Relaxed point defects in TiC2O6 (Pa-3)

Each is one defect in a periodic cell, named by the atoms that it adds and removes. Nearby atoms may have rearranged, and its site needn't be the most stable one. Unless it was free, the lattice is the bulk crystal's, which may come from another functional.

One O vacancy (C16O47Ti8, charge +2), loosely relaxed in r2SCAN:
71
Lattice="7.5233 7.5233 0 7.5233 0 -7.5233 0 7.5233 -7.5233" pbc="T T T"
O 13.6 13.753 -14.415
O 11.857 12.543 -13.763
C 12.636 13.561 -13.592
O 10.737 8.958 -12.832
O 12.445 14.365 -12.628
C 9.775 9.512 -12.461
O 8.831 10.085 -12.125
Ti 7.549 3.743 -11.232
Ti 3.758 7.532 -11.244
O 12.653 8.696 -10.69
O 5.153 8.799 -10.7
O 6.209 5.011 -10.623
O 10.012 8.289 -10.176
O 6.935 9.992 -10.142
O 4.416 6.187 -10.038
C 6.17 8.965 -9.954
O 14.405 9.894 -10.033
O 8.682 11.926 -9.988
C 13.615 8.914 -9.861
O 8.825 4.267 -9.808
C 5.205 5.191 -9.848
C 9.917 8.973 -9.063
O 6.441 8.147 -9.011
C 8.871 12.681 -8.967
O 4.991 4.384 -8.883
O 13.763 8.123 -8.866
O 10.707 9.943 -8.869
C 8.959 5.041 -8.807
O 8.051 13.634 -8.722
O 8.189 6.041 -8.637
O 9.029 8.646 -8.213
O 9.869 12.483 -8.195
O 9.914 4.82 -7.948
Ti 7.574 7.545 -7.575
Ti 3.966 11.293 -7.648
Ti 14.951 7.474 -7.5
Ti 11.252 11.311 -7.549
O 6.092 6.413 -6.989
O 5.095 2.544 -6.926
O 5.158 10.047 -6.877
O 7.049 9.009 -6.383
O 4.348 5.19 -6.34
O 6.825 1.33 -6.241
C 5.147 6.167 -6.177
O 10.057 10.65 -6.183
C 6.06 2.343 -6.13
O 1.167 6.939 -6.11
O 8.727 6.997 -6.108
C 6.198 9.908 -6.109
O 6.294 3.194 -5.177
C 1.4 6.127 -5.155
C 8.921 6.178 -5.158
C 9.891 9.879 -5.169
O 5.002 6.932 -5.133
O 6.321 10.674 -5.1
O 8.136 5.148 -5.044
O 10.688 8.904 -4.964
O 0.645 5.141 -4.916
O 2.439 6.344 -4.415
O 8.923 10.092 -4.357
O 9.863 6.331 -4.318
Ti 7.343 3.948 -3.791
Ti 3.849 7.379 -3.7
O 6.082 5.218 -3.216
O 2.541 0.644 -2.314
C 5.174 5.238 -2.326
O 4.281 6.148 -2.332
O 5.156 4.324 -1.428
C 2.319 1.363 -1.293
O 3.155 2.3 -0.972
O 1.301 1.202 -0.545

One O vacancy (C16O47Ti8, charge +1, atomic moments summing to 0.9 μB), loosely relaxed in r2SCAN:
71
Lattice="7.5233 7.5233 0 7.5233 0 -7.5233 0 7.5233 -7.5233" pbc="T T T"
O 13.572 13.748 -14.419
O 11.839 12.549 -13.726
C 12.622 13.562 -13.579
O 10.727 8.921 -12.859
O 12.452 14.377 -12.614
C 9.771 9.499 -12.525
O 8.837 10.108 -12.224
Ti 7.556 3.753 -11.235
Ti 3.758 7.54 -11.234
O 5.138 8.805 -10.672
O 12.673 8.774 -10.703
O 6.207 5.023 -10.634
O 9.989 8.328 -10.186
O 6.979 9.942 -10.156
O 4.413 6.19 -10.03
O 14.445 9.914 -10.006
O 8.722 11.919 -9.958
C 5.207 5.195 -9.853
C 13.629 8.943 -9.865
C 6.177 8.957 -9.947
O 8.844 4.28 -9.832
C 9.897 9.005 -9.076
O 6.425 8.14 -8.993
O 4.998 4.385 -8.891
O 13.766 8.129 -8.882
O 10.681 9.977 -8.865
C 8.876 12.686 -8.948
C 8.968 5.043 -8.822
O 8.209 6.056 -8.666
O 8.037 13.628 -8.706
O 9.01 8.673 -8.223
O 9.874 12.519 -8.159
O 9.892 4.8 -7.942
Ti 7.591 7.538 -7.578
Ti 3.951 11.278 -7.628
Ti 14.936 7.481 -7.489
Ti 11.254 11.318 -7.542
O 5.076 2.53 -6.966
O 6.131 6.395 -6.969
O 5.188 10.034 -6.87
O 7.059 8.975 -6.352
O 4.37 5.192 -6.34
O 6.79 1.325 -6.245
C 5.174 6.166 -6.16
O 10.054 10.665 -6.166
C 6.03 2.353 -6.135
O 1.141 6.943 -6.086
O 8.777 6.988 -6.134
C 6.208 9.884 -6.095
O 6.223 3.206 -5.201
C 8.935 6.177 -5.166
C 9.899 9.887 -5.157
O 8.138 5.167 -5.054
C 1.396 6.116 -5.141
O 5.023 6.934 -5.13
O 6.334 10.65 -5.084
O 10.707 8.916 -4.961
O 0.624 5.119 -4.939
O 2.419 6.293 -4.396
O 9.869 6.344 -4.315
O 8.933 10.082 -4.342
Ti 7.371 3.929 -3.798
Ti 3.849 7.418 -3.692
O 6.07 5.154 -3.214
O 4.297 6.173 -2.354
O 2.512 0.624 -2.32
C 5.159 5.231 -2.334
O 5.09 4.328 -1.422
C 2.318 1.345 -1.289
O 3.174 2.251 -0.963
O 1.293 1.193 -0.544

One Ti vacancy (C16O48Ti7, charge -4), loosely relaxed in r2SCAN:
71
Lattice="7.5233 7.5233 0 7.5233 0 -7.5233 0 7.5233 -7.5233" pbc="T T T"
O 13.747 13.466 -14.132
O 9.996 10.556 -13.791
O 11.767 12.498 -13.702
C 12.699 13.438 -13.532
C 9.785 9.777 -12.802
O 10.574 8.796 -12.58
O 12.338 14.326 -12.622
O 8.799 9.988 -12.017
Ti 7.528 11.282 -11.29
O 12.52 8.847 -10.786
O 6.114 5.045 -10.734
O 5.249 8.711 -10.742
O 14.335 9.948 -10.225
O 8.844 11.777 -10.057
O 4.321 6.123 -9.998
O 6.944 9.917 -9.969
C 5.16 5.16 -9.888
O 9.966 8.114 -9.926
C 6.154 8.917 -9.878
C 13.467 9.021 -9.862
O 8.71 4.292 -9.788
C 9.013 12.702 -9.111
O 8.387 13.733 -9.055
O 5.053 4.32 -8.926
C 8.931 5.168 -8.898
O 6.288 8.103 -8.886
C 9.881 8.902 -8.925
O 8.115 6.161 -8.773
O 13.517 8.407 -8.823
O 10.749 9.802 -8.718
O 9.954 12.352 -8.249
O 9.939 5.092 -8.116
O 8.889 8.769 -8.107
Ti 3.762 3.769 -7.529
Ti 7.532 7.521 -7.527
O 6.171 6.279 -6.939
O 5.127 9.96 -6.944
O 5.098 2.706 -6.809
O 4.301 5.257 -6.338
O 6.945 8.882 -6.281
O 1.544 6.644 -6.212
O 8.772 6.935 -6.168
C 6.129 9.875 -6.156
C 5.175 6.151 -6.127
O 10.003 10.736 -6.124
O 6.612 1.283 -5.968
C 6.017 2.333 -5.937
O 6.34 10.745 -5.258
C 1.593 6.029 -5.174
C 8.898 6.126 -5.169
C 9.894 9.894 -5.163
O 8.116 5.118 -5.088
O 5.091 6.938 -5.124
O 6.205 3.265 -4.998
O 10.735 8.934 -5.049
O 0.726 5.098 -4.814
O 2.541 6.201 -4.25
O 9.785 6.345 -4.291
O 8.933 10.004 -4.323
Ti 3.758 0.004 -3.759
Ti 0.002 3.761 -3.764
Ti 3.772 7.527 -3.757
O 6.246 5.044 -3.048
O 4.489 6.255 -2.466
O 2.694 0.716 -2.42
C 5.271 5.268 -2.255
C 2.343 1.592 -1.495
O 3.272 2.537 -1.334
O 5.065 4.49 -1.26
O 1.308 1.55 -0.874
Ti 3.766 3.76 -0.013

One Ti vacancy (C16O48Ti7, charge -3, atomic moments summing to 0.9 μB), loosely relaxed in r2SCAN:
71
Lattice="7.5233 7.5233 0 7.5233 0 -7.5233 0 7.5233 -7.5233" pbc="T T T"
O 13.742 13.522 -14.189
O 10.006 10.584 -13.772
O 11.797 12.542 -13.726
C 12.704 13.483 -13.546
C 9.805 9.796 -12.783
O 10.6 8.819 -12.572
O 12.391 14.355 -12.622
O 8.823 10.001 -11.994
O 12.551 8.82 -10.759
O 6.122 5.034 -10.726
O 5.215 8.728 -10.723
O 14.356 9.944 -10.193
O 4.331 6.13 -10.012
O 6.941 9.913 -9.987
O 8.821 11.8 -10.025
C 5.162 5.16 -9.887
O 9.982 8.115 -9.927
C 6.146 8.92 -9.878
C 13.51 9 -9.864
O 8.724 4.305 -9.815
C 9 12.702 -9.071
O 8.348 13.728 -9.002
O 5.041 4.328 -8.922
C 8.934 5.166 -8.905
O 6.29 8.103 -8.893
C 9.882 8.907 -8.928
O 8.12 6.154 -8.767
O 13.581 8.347 -8.837
O 10.739 9.823 -8.729
O 9.947 12.373 -8.225
O 9.937 5.069 -8.118
O 8.894 8.763 -8.114
Ti 3.766 3.766 -7.524
Ti 7.528 7.52 -7.521
Ti 3.768 11.285 -7.526
O 6.164 6.281 -6.935
O 5.125 9.981 -6.941
O 5.103 2.675 -6.828
O 4.311 5.232 -6.325
O 6.94 8.891 -6.287
O 1.472 6.702 -6.203
O 8.771 6.936 -6.162
C 5.173 6.143 -6.122
C 6.124 9.878 -6.149
O 10.012 10.722 -6.128
O 6.666 1.294 -6.022
C 6.037 2.334 -5.97
C 1.545 6.047 -5.176
C 8.907 6.124 -5.171
C 9.89 9.89 -5.163
O 6.324 10.735 -5.232
O 8.119 5.125 -5.069
O 5.072 6.934 -5.123
O 6.227 3.244 -5.026
O 10.724 8.924 -5.034
O 0.7 5.102 -4.847
O 2.504 6.226 -4.282
O 9.824 6.328 -4.314
O 8.926 10.013 -4.328
Ti 3.759 0.003 -3.76
Ti 7.528 3.761 -3.768
Ti 3.771 7.524 -3.763
Ti 7.523 11.281 -3.765
O 6.225 5.036 -3.067
O 4.458 6.23 -2.474
O 2.644 0.688 -2.418
C 5.251 5.249 -2.27
C 2.343 1.556 -1.488
O 3.249 2.502 -1.315
O 5.052 4.464 -1.278
O 1.315 1.511 -0.828

One C vacancy (C15O48Ti8, charge -4), loosely relaxed in r2SCAN:
71
Lattice="7.5233 7.5233 0 7.5233 0 -7.5233 0 7.5233 -7.5233" pbc="T T T"
Ti 7.567 7.563 -15.007
O 13.688 13.856 -14.432
O 9.898 10.911 -13.98
O 11.923 12.705 -13.704
C 12.721 13.668 -13.61
O 10.918 8.596 -12.669
O 12.588 14.523 -12.637
O 8.578 9.872 -11.636
Ti 7.607 11.16 -11.291
Ti 15.041 11.273 -11.276
O 6.101 4.996 -10.736
O 5.107 8.687 -10.627
O 12.702 8.872 -10.643
O 4.312 6.103 -10.051
O 14.521 9.94 -9.986
O 8.692 4.419 -9.938
C 5.136 5.138 -9.911
O 10.028 8.156 -9.887
C 13.67 8.964 -9.851
O 8.875 11.92 -9.869
O 6.737 9.965 -9.839
C 6.025 8.951 -9.745
C 8.949 5.3 -9.018
C 9.815 8.957 -8.952
O 4.997 4.315 -8.942
O 8.1 6.269 -8.891
O 13.871 8.139 -8.89
C 8.965 12.721 -8.906
O 6.153 8.101 -8.776
O 10.605 9.956 -8.726
O 8.135 13.681 -8.717
O 9.958 5.204 -8.298
O 8.807 8.817 -8.15
O 9.941 12.594 -8.054
Ti 7.51 7.514 -7.53
Ti 11.269 11.297 -7.532
Ti 11.164 3.756 -7.446
O 5.088 2.485 -6.971
O 6.266 6.153 -6.943
O 5.145 10.026 -6.886
O 4.419 5.102 -6.351
O 6.914 1.429 -6.326
O 8.807 6.894 -6.231
O 6.891 8.815 -6.231
C 6.073 2.382 -6.134
C 5.296 6.026 -6.095
O 1.206 6.915 -6.095
C 6.088 9.821 -6.09
O 10.022 10.718 -6.126
O 6.175 3.193 -5.174
C 8.959 6.087 -5.23
C 9.889 9.892 -5.16
C 1.395 6.076 -5.14
O 5.196 6.75 -5.09
O 6.319 10.619 -5.1
O 0.55 5.098 -5.032
O 8.173 5.136 -5.027
O 10.717 8.928 -5.024
O 9.954 6.323 -4.438
O 2.358 6.17 -4.332
O 8.926 10.029 -4.33
Ti 3.753 7.604 -3.877
Ti 11.296 7.519 -3.779
O 6.197 5.008 -3.113
O 4.427 6.201 -2.509
O 2.488 0.552 -2.434
C 5.212 5.206 -2.319
C 2.383 1.396 -1.455
O 3.188 2.361 -1.364
O 5.016 4.416 -1.33
O 1.434 1.202 -0.61

One C vacancy (C15O48Ti8, charge -3, atomic moments summing to 0.9 μB), loosely relaxed in r2SCAN:
71
Lattice="7.5233 7.5233 0 7.5233 0 -7.5233 0 7.5233 -7.5233" pbc="T T T"
Ti 7.574 7.566 -15.002
O 13.687 13.858 -14.436
O 9.888 10.866 -13.91
O 11.888 12.736 -13.759
C 12.707 13.684 -13.627
O 10.89 8.623 -12.714
O 12.573 14.517 -12.643
O 8.686 9.872 -11.709
Ti 7.672 11.093 -11.306
Ti 15.031 11.272 -11.286
O 6.103 4.991 -10.727
O 12.71 8.828 -10.663
O 5.113 8.703 -10.646
O 4.318 6.114 -10.054
O 14.504 9.934 -10.001
O 8.696 4.401 -9.931
C 5.137 5.144 -9.904
O 10.038 8.148 -9.906
C 13.673 8.949 -9.861
O 6.769 9.96 -9.886
C 6.043 8.942 -9.781
O 8.825 11.886 -9.846
C 8.939 5.275 -9.012
C 9.838 8.94 -8.954
O 4.989 4.327 -8.932
O 8.094 6.234 -8.856
O 13.869 8.133 -8.892
C 8.947 12.706 -8.896
O 6.188 8.105 -8.813
O 10.629 9.936 -8.731
O 8.129 13.677 -8.721
O 9.974 5.184 -8.305
O 8.84 8.784 -8.145
O 9.933 12.577 -8.063
Ti 7.512 7.521 -7.517
Ti 11.269 11.29 -7.53
Ti 11.1 3.761 -7.403
O 5.099 2.508 -6.942
O 6.229 6.188 -6.935
O 5.127 10.059 -6.908
O 6.915 1.422 -6.317
O 4.398 5.112 -6.333
O 6.873 8.843 -6.264
O 8.777 6.89 -6.198
C 6.082 2.38 -6.112
C 5.271 6.032 -6.086
O 1.217 6.911 -6.1
C 6.073 9.851 -6.113
O 10.021 10.707 -6.134
C 8.939 6.082 -5.201
C 9.876 9.883 -5.167
O 6.202 3.176 -5.137
C 1.411 6.081 -5.138
O 5.185 6.738 -5.053
O 6.301 10.641 -5.117
O 0.572 5.105 -5.015
O 8.156 5.123 -5.002
O 10.699 8.915 -5.024
O 9.935 6.311 -4.412
O 2.38 6.191 -4.333
O 8.908 10.026 -4.344
Ti 3.741 7.65 -3.93
Ti 11.284 7.518 -3.777
O 6.184 5.09 -3.134
O 2.509 0.582 -2.424
O 4.42 6.183 -2.423
C 5.235 5.222 -2.301
C 2.38 1.422 -1.448
O 5.124 4.39 -1.352
O 3.169 2.404 -1.345
O 1.427 1.214 -0.61

One interstitial O atom (C16O49Ti8, charge -2), loosely relaxed in r2SCAN:
73
Lattice="7.5233 7.5233 0 7.5233 0 -7.5233 0 7.5233 -7.5233" pbc="T T T"
O 13.55 13.819 -14.435
O 11.88 12.503 -13.79
O 9.785 10.62 -13.689
C 12.605 13.51 -13.618
C 9.726 9.85 -12.688
O 12.429 14.301 -12.601
O 10.586 8.91 -12.482
O 8.781 9.988 -11.821
Ti 11.266 7.555 -11.31
Ti 11.204 14.947 -11.283
Ti 7.486 3.769 -11.224
O 6.015 4.923 -10.686
O 12.651 8.782 -10.694
O 4.999 8.691 -10.64
O 6.78 9.874 -10.08
O 4.272 6.097 -9.98
O 14.431 9.89 -9.958
O 8.641 4.429 -9.875
O 10.05 8.128 -9.91
C 5.996 8.885 -9.853
C 13.606 8.922 -9.853
O 8.701 11.82 -9.875
C 5.089 5.121 -9.833
C 8.87 5.259 -8.904
O 6.213 8.105 -8.882
O 13.729 8.082 -8.889
C 9.883 8.926 -8.922
C 8.836 12.61 -8.88
O 4.967 4.342 -8.827
O 8.076 6.284 -8.843
O 10.699 9.906 -8.76
O 8.014 13.564 -8.695
O 9.786 5.072 -8.084
O 8.926 8.763 -8.106
O 9.833 12.457 -8.083
Ti 7.496 7.536 -7.501
Ti 14.947 7.463 -7.504
Ti 3.698 11.043 -7.537
Ti 11.226 11.267 -7.474
O 7.203 10.996 -7.22
O 4.627 9.753 -7.101
O 5.076 2.476 -6.914
O 6.122 6.251 -6.932
O 7.044 8.92 -6.368
O 6.866 1.349 -6.253
O 4.331 5.13 -6.269
C 6.911 10.235 -6.322
C 6.049 2.318 -6.095
C 5.148 6.114 -6.122
O 8.703 6.835 -6.147
O 1.163 6.938 -6.116
O 10.06 10.652 -6.081
C 8.87 6.018 -5.182
O 4.979 6.939 -5.161
O 6.191 3.134 -5.122
C 1.362 6.134 -5.137
C 9.874 9.837 -5.102
O 6.492 10.629 -5.119
O 8.04 5.068 -4.991
O 10.614 8.794 -5.019
O 0.547 5.182 -4.932
O 9.87 6.158 -4.392
O 2.386 6.29 -4.382
O 8.969 10.071 -4.245
Ti 7.429 3.72 -3.718
O 6.106 4.995 -3.169
O 4.338 6.171 -2.559
O 2.369 0.464 -2.456
C 5.082 5.137 -2.382
C 2.174 1.345 -1.53
O 2.824 2.415 -1.488
O 4.852 4.285 -1.491
O 1.268 1.086 -0.645

One interstitial O atom (C16O49Ti8, charge -1, atomic moments summing to 0.9 μB), loosely relaxed in r2SCAN:
73
Lattice="7.5233 7.5233 0 7.5233 0 -7.5233 0 7.5233 -7.5233" pbc="T T T"
O 13.571 13.784 -14.445
O 11.879 12.497 -13.79
O 9.797 10.62 -13.687
C 12.608 13.507 -13.634
C 9.717 9.853 -12.686
O 12.424 14.317 -12.636
O 10.565 8.904 -12.468
O 8.763 10.002 -11.831
Ti 11.248 7.555 -11.302
Ti 11.226 14.95 -11.295
Ti 7.573 3.784 -11.174
O 6.109 4.944 -10.659
O 12.629 8.794 -10.688
O 5.041 8.682 -10.649
O 4.306 6.074 -10.028
O 6.784 9.91 -10.039
O 14.438 9.888 -10.026
O 8.737 4.447 -9.902
C 5.129 5.113 -9.851
O 10.015 8.12 -9.895
C 13.601 8.926 -9.871
O 8.706 11.835 -9.895
C 6.012 8.911 -9.848
O 4.981 4.32 -8.86
C 8.919 5.258 -8.894
O 6.222 8.135 -8.855
O 13.743 8.11 -8.897
C 9.843 8.927 -8.923
C 8.85 12.627 -8.903
O 8.077 6.245 -8.843
O 10.655 9.902 -8.745
O 8.016 13.567 -8.698
O 9.808 5.084 -8.061
O 8.863 8.77 -8.114
O 9.85 12.471 -8.109
Ti 7.488 7.492 -7.556
Ti 14.953 7.466 -7.504
Ti 3.714 11.024 -7.526
Ti 11.23 11.269 -7.497
O 4.68 9.759 -7.091
O 7.14 10.892 -7.132
O 5.073 2.49 -6.917
O 6.111 6.287 -6.921
O 6.847 1.338 -6.259
O 4.33 5.133 -6.289
O 8.697 6.84 -6.19
O 7.023 8.863 -6.231
C 6.806 10.107 -6.192
C 6.041 2.316 -6.096
C 5.128 6.123 -6.121
O 1.157 6.918 -6.115
O 10.046 10.665 -6.095
C 8.865 6.042 -5.201
O 4.948 6.937 -5.155
O 6.188 3.126 -5.118
C 1.366 6.116 -5.143
C 9.875 9.845 -5.124
O 6.369 10.696 -5.139
O 0.57 5.129 -4.958
O 8.038 5.092 -5.002
O 10.64 8.832 -5.005
O 9.856 6.206 -4.411
O 2.363 6.288 -4.363
O 8.921 10.046 -4.293
Ti 7.421 3.744 -3.737
O 6.096 5.003 -3.166
O 4.329 6.18 -2.552
O 2.418 0.46 -2.437
C 5.078 5.147 -2.373
C 2.197 1.34 -1.521
O 2.826 2.427 -1.479
O 4.856 4.301 -1.472
O 1.284 1.078 -0.645

One interstitial C atom (C17O48Ti8, charge +4), loosely relaxed in r2SCAN:
73
Lattice="7.5233 7.5233 0 7.5233 0 -7.5233 0 7.5233 -7.5233" pbc="T T T"
O 13.645 13.726 -14.525
O 11.832 12.66 -13.82
C 12.676 13.6 -13.672
O 12.607 14.445 -12.733
O 10.798 8.973 -12.514
C 9.87 9.533 -12.095
O 8.919 10.045 -11.677
Ti 15.01 11.299 -11.315
Ti 7.531 11.509 -10.983
O 5.197 8.759 -10.801
O 12.704 8.608 -10.705
O 6.127 4.954 -10.647
O 4.359 6.176 -10.113
O 14.408 9.901 -10.079
O 6.863 10.029 -10.062
O 8.727 4.372 -9.927
C 5.124 5.175 -9.896
O 10.085 8.105 -9.948
C 13.63 8.926 -9.885
C 6.121 8.951 -9.949
O 8.867 11.987 -9.773
C 8.91 5.199 -8.97
O 6.345 8.152 -8.999
O 4.856 4.383 -8.912
C 9.892 8.874 -8.929
C 8.997 12.888 -8.864
O 13.778 8.21 -8.807
O 10.655 9.91 -8.787
O 8.177 13.866 -8.849
O 8.064 6.105 -8.697
O 9.993 5.092 -8.262
O 8.953 8.653 -8.11
O 9.915 12.784 -7.999
Ti 11.248 3.839 -7.577
Ti 11.105 11.356 -7.614
Ti 14.921 7.44 -7.542
Ti 7.461 7.536 -7.53
C 8.773 2.159 -7.211
O 5.996 6.329 -7.004
O 5.096 2.354 -6.813
O 9.563 3.029 -6.806
O 4.893 10.068 -6.808
O 7.698 1.776 -6.68
O 6.782 8.953 -6.418
O 4.425 4.944 -6.252
O 10.02 10.633 -6.228
C 5.135 6.019 -6.138
O 8.556 6.896 -6.063
O 1.106 7 -6.134
C 5.992 9.91 -6.128
C 5.653 2.789 -5.887
C 1.354 6.159 -5.178
C 9.825 9.862 -5.213
O 6.247 10.715 -5.176
C 8.889 6.097 -5.141
O 4.954 6.751 -5.086
O 6.165 3.243 -4.953
O 0.598 5.161 -5.006
O 10.652 8.896 -5.019
O 8.147 5.05 -4.897
O 9.942 6.275 -4.442
O 2.367 6.378 -4.424
O 8.858 10.06 -4.418
Ti 11.334 7.504 -3.878
Ti 3.852 7.297 -3.654
O 6.259 5.222 -2.967
O 2.588 0.614 -2.477
O 4.322 6.057 -2.351
C 5.233 5.186 -2.175
C 2.58 1.538 -1.656
O 3.332 2.509 -1.529
O 5.164 4.326 -1.263
O 1.511 1.375 -0.769

O in place of one Ti atom (C16O49Ti7, charge +2, atomic moments summing to 1.7 μB), loosely relaxed in r2SCAN:
72
Lattice="7.5233 7.5233 0 7.5233 0 -7.5233 0 7.5233 -7.5233" pbc="T T T"
O 11.919 12.777 -13.775
O 10.104 10.886 -13.612
C 12.525 13.854 -13.512
O 10.502 8.957 -12.609
C 9.917 10.097 -12.626
O 12.445 14.46 -12.408
O 9.134 10.422 -11.657
Ti 14.956 11.293 -11.36
Ti 7.489 11.288 -11.144
Ti 3.661 7.504 -10.98
O 12.568 8.744 -10.994
O 6.093 5.006 -10.731
O 5.035 8.759 -10.462
C 13.562 8.852 -10.216
O 14.344 9.846 -10.193
O 8.694 4.408 -10.031
O 10.006 8.111 -10.012
O 6.912 9.863 -10.021
O 4.376 6.118 -9.861
C 5.201 5.138 -9.831
C 6.1 8.895 -9.763
O 8.241 12.154 -9.558
C 8.874 5.179 -9.013
O 5.122 4.273 -8.888
C 10.002 8.75 -8.906
O 8.081 6.132 -8.767
O 6.355 8.089 -8.818
O 10.993 9.518 -8.612
C 8.938 12.457 -8.562
O 10.096 12.08 -8.306
O 9.885 4.971 -8.239
O 8.767 2.052 -8.148
O 9.019 8.642 -8.092
O 7.811 1.027 -7.722
O 8.285 13.311 -7.726
Ti 11.304 3.92 -7.553
Ti 4.031 3.503 -7.534
Ti 7.581 7.504 -7.437
O 5.634 2.346 -7.098
O 5.136 10.115 -7.031
O 13.285 6.852 -6.882
O 6.241 6.218 -6.843
O 1.685 6.302 -6.724
O 7.598 1.43 -6.37
O 4.569 4.865 -6.287
O 6.877 8.912 -6.322
C 6.512 2.289 -6.22
C 5.183 5.992 -6.176
C 6.063 9.897 -6.18
O 10.368 10.454 -6.124
O 8.806 6.885 -6.036
C 1.342 5.891 -5.471
O 4.707 6.884 -5.388
O 0.385 5.12 -5.29
O 6.184 10.67 -5.165
O 6.548 2.885 -5.124
C 9.915 9.847 -5.102
C 8.878 6.148 -4.991
O 7.996 5.255 -4.768
O 2.088 6.39 -4.591
O 10.551 8.858 -4.615
O 8.825 10.212 -4.546
O 9.845 6.31 -4.149
Ti 3.572 7.492 -3.98
O 5.848 4.815 -3.411
O 4.156 6.096 -2.776
C 4.994 5.156 -2.535
O 2.335 0.534 -1.963
O 6.228 7.857 -1.896
O 4.962 4.563 -1.391
C 2.32 1.616 -1.331
O 3.224 2.489 -1.299

O in place of one Ti atom (C16O49Ti7, charge -2), loosely relaxed in r2SCAN:
72
Lattice="7.5233 7.5233 0 7.5233 0 -7.5233 0 7.5233 -7.5233" pbc="T T T"
O 13.651 13.649 -14.377
O 11.736 12.626 -13.793
C 12.683 13.55 -13.669
O 9.962 10.65 -13.632
C 9.7 9.821 -12.681
O 12.427 14.365 -12.639
O 10.584 8.924 -12.406
O 8.61 9.886 -12.06
Ti 3.887 7.563 -11.328
Ti 11.173 7.546 -11.219
Ti 7.57 11.343 -11.088
O 6.123 5.029 -10.798
O 5.193 8.809 -10.586
O 12.583 8.899 -10.584
O 9.48 11.272 -10.302
O 14.54 9.918 -10.25
O 8.702 4.446 -9.957
O 4.431 6.217 -9.996
C 13.693 9.038 -10.034
C 5.208 5.207 -9.913
O 9.991 8.2 -9.808
O 6.948 9.958 -9.826
C 6.149 8.97 -9.74
O 7.983 12.532 -9.425
C 9.171 12.054 -9.318
O 5.101 4.37 -8.955
O 13.953 8.134 -9.013
C 8.828 5.202 -8.934
O 8.033 6.192 -8.759
O 6.282 8.122 -8.791
C 9.931 8.902 -8.743
O 10.886 9.687 -8.432
O 9.942 12.283 -8.338
O 9.748 4.975 -8.078
O 8.91 8.798 -7.972
Ti 3.925 3.786 -7.495
Ti 11.164 3.802 -7.442
Ti 7.522 7.532 -7.412
O 5.043 10.008 -6.93
O 5.349 2.912 -6.811
O 6.19 6.324 -6.771
O 4.222 5.401 -6.37
O 1.583 6.793 -6.385
O 6.86 8.923 -6.25
C 6.049 9.917 -6.157
O 8.777 6.928 -6.086
O 10.189 10.845 -6.051
C 5.123 6.235 -6.048
O 6.638 1.317 -5.941
C 6.148 2.417 -5.834
C 1.56 6.181 -5.35
O 6.275 10.807 -5.265
O 0.697 5.201 -5.068
C 8.942 6.161 -5.057
C 9.963 9.989 -5.141
O 4.991 7.005 -5.031
O 10.77 9.005 -4.952
O 6.241 3.277 -4.86
O 8.122 5.209 -4.841
O 8.922 10.099 -4.398
O 2.386 6.374 -4.324
O 9.919 6.364 -4.273
Ti 0.04 3.934 -3.954
O 5.909 4.997 -3.167
O 2.491 0.572 -2.387
O 4.268 6.252 -2.385
C 5.019 5.198 -2.307
C 2.234 1.423 -1.513
O 7.789 7.763 -1.424
O 4.796 4.361 -1.349
O 2.993 2.36 -1.159
O 1.064 1.372 -0.837

O in place of one Ti atom (C16O49Ti7, charge +1, atomic moments summing to 0.9 μB), loosely relaxed in r2SCAN:
72
Lattice="7.5233 7.5233 0 7.5233 0 -7.5233 0 7.5233 -7.5233" pbc="T T T"
O 11.931 12.761 -13.887
O 10.076 10.864 -13.586
C 12.599 13.871 -13.613
O 10.491 8.938 -12.584
C 9.899 10.079 -12.608
O 12.3 14.346 -12.407
O 9.12 10.39 -11.626
Ti 14.957 11.29 -11.341
Ti 3.726 7.473 -11.078
Ti 7.475 11.285 -11.15
O 12.556 8.742 -10.957
O 6.089 5.013 -10.721
O 5.077 8.756 -10.495
C 13.585 8.833 -10.221
O 14.33 9.859 -10.18
O 8.686 4.426 -10.022
O 9.997 8.099 -9.989
O 6.907 9.896 -9.979
C 5.194 5.152 -9.82
O 4.373 6.127 -9.821
C 6.098 8.912 -9.756
O 8.243 12.189 -9.583
C 8.863 5.194 -8.995
O 5.12 4.269 -8.883
C 9.999 8.741 -8.885
O 8.057 6.149 -8.769
O 6.343 8.114 -8.797
O 10.999 9.496 -8.588
C 8.948 12.465 -8.586
O 10.101 12.062 -8.342
O 8.768 2.076 -8.197
O 9.857 4.996 -8.214
O 9.012 8.649 -8.074
O 7.836 1.052 -7.736
O 8.308 13.311 -7.733
Ti 11.309 3.948 -7.502
Ti 11.553 11.022 -7.536
Ti 7.561 7.518 -7.426
O 5.632 2.353 -7.092
O 5.114 10.086 -7.004
O 6.22 6.209 -6.855
O 13.397 6.877 -6.828
O 1.713 6.282 -6.727
O 7.634 1.494 -6.387
O 4.546 4.872 -6.279
O 6.868 8.911 -6.288
C 6.518 2.282 -6.22
C 5.172 5.993 -6.173
C 6.047 9.898 -6.157
O 10.313 10.515 -6.133
O 8.761 6.894 -6.023
C 1.363 5.871 -5.477
O 4.716 6.888 -5.375
O 0.412 5.095 -5.297
O 6.177 10.685 -5.153
O 6.524 2.844 -5.098
C 9.917 9.864 -5.107
C 8.84 6.149 -4.977
O 7.992 5.202 -4.818
O 10.598 8.89 -4.674
O 2.107 6.371 -4.592
O 8.83 10.195 -4.511
O 9.742 6.349 -4.094
Ti 3.58 7.487 -3.955
O 5.857 4.833 -3.416
O 4.154 6.089 -2.772
C 4.995 5.142 -2.527
O 2.357 0.54 -1.985
O 6.331 7.814 -1.969
C 2.349 1.623 -1.37
O 4.955 4.533 -1.409
O 3.236 2.508 -1.327
